Relaxed crystal structures

Th3Ru2Al4 (P-6), relaxed in r2SCAN:
{"group": "P-6", "cell": {"a": 7.095, "c": 4.353}, "sites": [["Th", "3j", 0.016, 0.4166, 0], ["Ru", "1a", 0, 0, 0], ["Ru", "1d", "1/3", "2/3", 0.5], ["Al", "1f", "2/3", "1/3", 0.5], ["Al", "3k", 0.0069, 0.7764, 0.5]]}

ThAl3 (P63/mmc), relaxed in r2SCAN:
{"group": "P6_3/mmc", "cell": {"a": 6.541, "c": 4.578}, "sites": [["Th", "2c", "1/3", "2/3", 0.25], ["Al", "6h", 0.8605, 0.721, 0.25]]}

ThRu2Al (Fm-3m), relaxed in r2SCAN:
{"group": "Fm-3m", "cell": {"a": 6.577}, "sites": [["Th", "4a", 0, 0, 0], ["Al", "4b", 0.5, 0.5, 0.5], ["Ru", "8c", 0.25, 0.25, 0.25]]}

Ru3Al2 (I4/mmm), relaxed in r2SCAN:
{"group": "I4/mmm", "cell": {"a": 2.945, "c": 15.376}, "sites": [["Al", "4e", 0, 0, 0.4063], ["Ru", "2a", 0, 0, 0], ["Ru", "4e", 0, 0, 0.1972]]}
